Relaxed surfaces of ScHf2N3 (P-3m1)

Miller indices refer to the conventional cell with roughly a = 3.2 Å, c = 7.8 Å. A slab's termination, or an adsorbate's site, needn't be the most stable one. Unless it was free, the lattice is the bulk crystal's, which may come from another functional.

A (10-12) slab with F added as an adsorbate (FHf16N24Sc8), relaxed in RPBE with the first 24 atoms held:
49
Lattice="6.4504 0 0 0 9.6853 0 0 0 21.8696" pbc="T T F"
N 1.613 1.627 6.209
N 4.838 1.627 6.209
N 1.613 4.801 6.241
N 4.838 4.801 6.241
N 1.613 8.124 6.268
N 4.838 8.124 6.268
Hf 0 0.011 6.379
Hf 3.225 0.011 6.379
Hf 0 3.256 6.383
Hf 3.225 3.256 6.383
Sc 0 6.448 6.35
Sc 3.225 6.448 6.35
N 0 0.009 8.462
N 3.225 0.009 8.462
N 0 3.235 8.477
N 3.225 3.235 8.477
N 0 6.468 8.48
N 3.225 6.468 8.48
Hf 1.613 1.629 8.602
Hf 4.838 1.629 8.602
Sc 1.613 4.876 8.6
Sc 4.838 4.876 8.6
Hf 1.613 8.049 8.603
Hf 4.838 8.049 8.603
Hf 0.018 0.023 10.784
Hf 3.207 0.023 10.784
Sc 3.227 3.219 10.767
Sc 6.449 3.219 10.767
Hf 0.018 6.484 10.771
Hf 3.208 6.484 10.771
N 1.613 1.62 10.896
N 4.838 1.612 10.891
N 1.613 4.867 10.902
N 4.838 4.873 10.904
N 1.613 8.078 10.947
N 4.838 8.081 10.924
Sc 1.613 1.649 13.028
Sc 4.838 1.64 13.019
Hf 1.613 4.836 12.992
Hf 4.838 4.834 12.985
Hf 4.838 8.091 13.004
N 0.001 3.296 13.119
N 3.224 3.296 13.119
N 3.234 6.457 13.11
N 6.441 6.457 13.11
N 3.238 9.666 13.066
N 6.438 9.666 13.066
Hf 1.612 8.102 13.291
F 1.613 8.103 15.269

A (10-12) slab with F added as an adsorbate (FHf16N24Sc8), relaxed in RPBE with the first 24 atoms held:
49
Lattice="6.4504 0 0 0 9.6853 0 0 0 21.8696" pbc="T T F"
N 1.613 1.627 6.209
N 4.838 1.627 6.209
N 1.613 4.801 6.241
N 4.838 4.801 6.241
N 1.613 8.124 6.268
N 4.838 8.124 6.268
Hf 0 0.011 6.379
Hf 3.225 0.011 6.379
Hf 0 3.256 6.383
Hf 3.225 3.256 6.383
Sc 0 6.448 6.35
Sc 3.225 6.448 6.35
N 0 0.009 8.462
N 3.225 0.009 8.462
N 0 3.235 8.477
N 3.225 3.235 8.477
N 0 6.468 8.48
N 3.225 6.468 8.48
Hf 1.613 1.629 8.602
Hf 4.838 1.629 8.602
Sc 1.613 4.876 8.6
Sc 4.838 4.876 8.6
Hf 1.613 8.049 8.603
Hf 4.838 8.049 8.603
Hf 0.015 0.058 10.783
Hf 3.211 0.058 10.783
Sc 0.016 3.202 10.788
Sc 3.209 3.202 10.789
Hf 3.227 6.464 10.763
Hf 6.449 6.464 10.763
N 1.613 1.608 10.894
N 4.838 1.62 10.905
N 1.613 4.863 10.904
N 4.838 4.866 10.899
N 1.613 8.083 10.922
N 4.838 8.08 10.919
Sc 4.837 1.644 13.042
Hf 1.613 4.833 12.997
Hf 4.838 4.83 12.992
Hf 1.613 8.087 13.004
Hf 4.838 8.088 12.999
N 3.24 3.317 13.102
N 6.435 3.317 13.103
N 0.004 6.465 13.14
N 3.221 6.465 13.14
N 3.24 9.633 13.067
N 6.436 9.633 13.067
Sc 1.612 1.638 13.368
F 1.616 1.576 15.279
